Relaxed structures: Pnma SrHfO3(010) on P4mm BaTiO3(100)

1 cell of SrHfO3(010) on 2 of BaTiO3(100), with [100] along [011]; the film is strained by −1.0% and −2.6% in the plane and +1.3% along its normal. The learned potential PET-MAD placed the film on the substrate, for up to three pairs of terminations. DFT then relaxed up to 6 Å on each side of the interface, with the rest of the substrate held and the rest of the film rigid, and the same atoms of each slab alone.

The strained slab of Pnma SrHfO3(010) alone (10 Hf, 30 O and 10 Sr atoms), relaxed in r2SCAN+rVV10:
50
Lattice="3.9762 4.0379 0 -3.9762 4.0379 0 0 0 32" pbc="T T F"
O -1.887 5.738 6.534
O 1.695 6.131 6.534
Sr -3.81 4.038 6.652
Sr 0.035 4.184 6.662
O -0.018 2.451 8.376
O 2.414 3.998 8.382
Hf -2.012 6.032 8.565
Hf 1.989 6.011 8.566
O -2.429 3.997 8.79
O -0.018 5.583 8.813
O -1.712 1.803 10.66
O 1.778 2.252 10.66
Sr -0.131 3.906 10.677
Sr -0.109 7.916 10.678
O -0.017 5.681 12.432
O -2.324 3.996 12.463
Hf -2.005 6.014 12.724
Hf 1.972 6.014 12.723
O -0.017 2.312 13.017
O 2.292 3.996 12.986
Sr 0.065 0.078 14.786
Sr 0.101 4.078 14.787
O -1.801 5.717 14.787
O 1.657 6.209 14.787
O -0.016 2.313 16.558
O 2.295 3.995 16.589
Hf -2.005 6.014 16.849
Hf 1.972 6.014 16.849
O -2.323 3.996 17.113
O -0.017 5.681 17.142
O -1.689 1.78 18.912
O 1.767 2.274 18.912
Sr -0.135 3.912 18.912
Sr -0.099 7.908 18.912
O -2.324 3.996 20.713
O -0.017 5.681 20.682
Hf -2.009 6.021 20.963
Hf 1.966 5.997 20.962
O 2.344 3.997 21.176
O -0.016 2.331 21.313
O -1.727 5.808 23.028
O 1.632 6.144 23.027
Sr 0.028 0.078 23.098
Sr 0.052 4.008 23.177
O 2.124 3.989 24.765
O -0.012 2.11 24.873
Hf -1.934 6.002 24.993
Hf 1.924 6.043 24.99
O -2.195 3.993 25.065
O -0.009 5.782 25.465

The interface (10 Ba, 10 Hf, 60 O, 10 Sr and 10 Ti atoms), relaxed in r2SCAN+rVV10:
100
Lattice="3.9762 4.0379 0 -3.9762 4.0379 0 0 0 51.84" pbc="T T F"
O 0.096 1.929 6.608
O -1.941 3.887 6.63
O 2.035 3.887 6.63
O 0.096 5.967 6.608
Ti -2.064 2.096 6.74
Ti 1.912 2.096 6.74
Ba -0.019 4.047 8.541
Ba 3.957 4.047 8.541
O -1.966 6.004 8.62
O 2.011 6.004 8.62
O 0.048 1.962 10.608
Ti -2.057 2.101 10.625
Ti 1.919 2.101 10.625
O -1.969 3.935 10.61
O 2.007 3.935 10.61
O 0.048 6 10.608
Ba 0 0.013 12.594
Ba 0 4.051 12.594
O -1.988 6.012 12.594
O 1.988 6.012 12.594
O 0 1.974 14.582
Ti -1.988 2.087 14.582
Ti 1.988 2.087 14.582
O -1.988 3.953 14.582
O 1.988 3.953 14.582
O 0 6.012 14.582
Ba 0 0.013 16.57
Ba 0 4.051 16.57
O -1.988 6.012 16.57
O 1.988 6.012 16.57
O 0 1.974 18.558
Ti -1.988 2.087 18.558
Ti 1.988 2.087 18.558
O -1.988 3.953 18.558
O 1.988 3.953 18.558
O 0 6.012 18.558
Ba 3.964 4.05 20.534
Ba -0.008 4.053 20.536
O -1.973 6.012 20.541
O 1.992 6.006 20.54
O 0.035 1.988 22.51
Ti -2.043 2.099 22.537
Ti 1.919 2.086 22.537
O 2.01 3.945 22.549
O -1.99 3.953 22.516
O 0.042 6.001 22.555
O -1.919 2.012 24.513
Ba -0.013 4.048 24.495
Ba 3.954 4.037 24.495
O -2.019 5.973 24.513
O 0.016 6.401 26.547
O 1.648 4.002 26.581
Hf -1.957 6.026 26.671
Hf 1.994 6.004 26.671
O 0.016 1.643 26.845
O -1.641 4.002 26.817
Sr 0.092 3.918 28.715
O 1.756 5.89 28.73
O -1.81 6.236 28.73
Sr 0.091 7.958 28.708
O 0.01 1.579 30.539
O -1.587 4.002 30.575
Hf -1.988 6.014 30.8
Hf 2.006 6.035 30.8
O 1.633 4.003 31.017
O 0.01 6.398 31.054
O -1.666 2.18 32.857
Sr -0.075 4.128 32.858
Sr 3.865 4.086 32.858
O -2.186 5.724 32.858
O 0.007 6.355 34.628
O 1.676 4.002 34.659
Hf -1.981 6.021 34.92
Hf 1.996 6.022 34.919
O 0.007 1.648 35.212
O -1.661 4.002 35.181
O 2.199 2.281 36.983
Sr -3.851 3.92 36.983
Sr 0.089 3.882 36.982
O 1.681 5.827 36.983
O 0.008 1.647 38.753
O -1.657 4.003 38.785
Hf -1.98 6.022 39.045
Hf 1.996 6.021 39.045
O 1.677 4.002 39.309
O 0.007 6.355 39.338
O -1.68 2.156 41.101
Sr -0.087 4.117 41.093
Sr 3.872 4.096 41.094
O -2.17 5.737 41.102
O 0.005 6.462 42.949
O 1.567 4.004 42.971
Hf -1.988 6.007 43.205
Hf 2.011 6.025 43.205
O 0.005 1.512 43.397
O -1.538 4.003 43.389
Sr 0.191 3.961 45.125
Sr 0.063 7.851 45.116
O 2.11 2.278 45.232
O 1.702 5.91 45.231

The strained slab of Pnma SrHfO3(010) alone (10 Hf, 30 O and 10 Sr atoms), relaxed in r2SCAN+rVV10:
50
Lattice="3.9762 4.0379 0 -3.9762 4.0379 0 0 0 32" pbc="T T F"
O 0.033 6.088 6.465
Hf -1.888 6.021 7.038
Hf 1.952 5.999 7.042
O 0.032 1.937 7.142
O 1.976 3.998 7.059
O -1.903 3.997 7.282
Sr 0.055 3.891 8.932
Sr -3.917 4.013 8.869
O 1.633 5.91 9.002
O -1.639 6.168 9.002
O 0.016 1.655 10.703
O -1.604 4.002 10.861
Hf -1.971 6.013 11.067
Hf 1.991 6.045 11.069
O 1.685 4.004 11.273
O 0.016 6.361 11.397
O -1.661 2.178 13.115
Sr -0.07 4.126 13.115
Sr 3.869 4.084 13.115
O -2.181 5.722 13.115
O 1.681 4 14.917
O 0.011 6.353 14.886
Hf -1.976 6.019 15.178
Hf 2.001 6.02 15.177
O -1.656 4 15.439
O 0.012 1.646 15.47
O 2.204 2.279 17.24
Sr -3.846 3.918 17.241
Sr 0.094 3.881 17.24
O 1.685 5.825 17.241
O 0.013 1.645 19.011
O -1.652 4.001 19.043
Hf -1.976 6.02 19.303
Hf 2.001 6.019 19.302
O 1.682 4 19.567
O 0.012 6.353 19.596
O -1.675 2.154 21.359
Sr -0.082 4.115 21.351
Sr 3.877 4.094 21.352
O -2.165 5.735 21.36
O 1.572 4.002 23.229
O 0.01 6.46 23.206
Hf -1.983 6.005 23.463
Hf 2.016 6.023 23.462
O -1.533 4.002 23.647
O 0.01 1.51 23.655
Sr 0.196 3.959 25.383
Sr 0.068 7.849 25.373
O 2.115 2.276 25.49
O 1.707 5.908 25.489

The interface (10 Ba, 10 Hf, 60 O, 10 Sr and 10 Ti atoms), relaxed in r2SCAN+rVV10:
100
Lattice="3.9762 4.0379 0 -3.9762 4.0379 0 0 0 51.84" pbc="T T F"
Ba 0.01 0.02 6.611
Ba 0.01 4.058 6.611
O -1.995 6.006 6.565
O 1.981 6.006 6.565
O -0.008 1.98 8.476
Ti -1.972 2.074 8.458
Ti 2.004 2.074 8.458
O -1.99 3.969 8.468
O 1.986 3.969 8.468
O -0.008 6.018 8.476
Ba 0.004 0.014 10.516
Ba 0.004 4.052 10.516
O -1.99 6.01 10.505
O 1.986 6.01 10.505
O 0 1.974 12.476
Ti -1.988 2.087 12.476
Ti 1.988 2.087 12.476
O -1.988 3.953 12.476
O 1.988 3.953 12.476
O 0 6.012 12.476
Ba 0 0.013 14.464
Ba 0 4.051 14.464
O -1.988 6.012 14.464
O 1.988 6.012 14.464
O 0 1.974 16.452
Ti -1.988 2.087 16.452
Ti 1.988 2.087 16.452
O -1.988 3.953 16.452
O 1.988 3.953 16.452
O 0 6.012 16.452
Ba 0 0.013 18.44
Ba 0 4.051 18.44
O -1.988 6.012 18.44
O 1.988 6.012 18.44
O 0.034 1.97 20.438
Ti -2.038 2.102 20.425
Ti 1.938 2.102 20.421
O -1.974 3.94 20.419
O 2.002 3.941 20.419
O 0.034 6.007 20.437
Ba -0.006 0.029 22.444
Ba -0.006 4.068 22.444
O -1.977 5.992 22.407
O 1.998 5.992 22.416
O -1.984 3.898 24.277
O 1.988 3.906 24.284
Ti -1.987 2.157 24.366
Ti 1.986 2.16 24.352
O -0.003 1.91 24.542
O 0.009 5.965 24.547
O -1.984 5.861 26.308
O 1.994 5.898 26.398
Hf 0.016 1.709 26.721
Hf -0.011 5.74 26.72
O 0.052 3.768 26.997
O 0.014 7.803 27.124
O 0.149 1.85 28.789
Sr -1.952 3.722 28.772
Sr 2 3.658 28.764
O -0.301 5.705 28.788
O 1.952 5.354 30.569
O -3.573 3.752 30.696
Hf -0.05 1.718 30.855
Hf -0.027 5.796 30.854
O -0.404 3.753 31.05
O 1.953 2.132 31.083
O -0.246 1.431 32.914
Sr 1.828 3.831 32.914
Sr -2.112 3.873 32.914
O 0.274 5.963 32.913
O 1.946 2.062 34.684
O -0.361 3.747 34.715
Hf -0.042 1.728 34.976
Hf -0.041 5.766 34.976
O 0.279 7.785 35.238
O 1.946 5.43 35.269
O 0.162 2.026 37.039
Sr -1.948 3.627 37.038
Sr 2.064 3.665 37.039
O -0.356 5.572 37.039
O 1.947 5.43 38.809
O 0.282 7.785 38.841
Hf -0.041 1.729 39.101
Hf -0.041 5.766 39.101
O 1.947 2.062 39.395
O -0.36 3.747 39.366
Sr 1.835 3.841 41.15
Sr -2.124 3.861 41.149
O -0.23 1.444 41.158
O 0.259 5.939 41.157
O 1.944 2.169 43.005
O -0.47 3.749 43.027
Hf -0.048 1.714 43.262
Hf -0.026 5.769 43.261
O -3.575 3.748 43.445
O 1.944 5.294 43.453
Sr 2.002 3.558 45.172
Sr -1.846 3.705 45.181
O 0.073 2.023 45.288
O -0.335 5.655 45.287
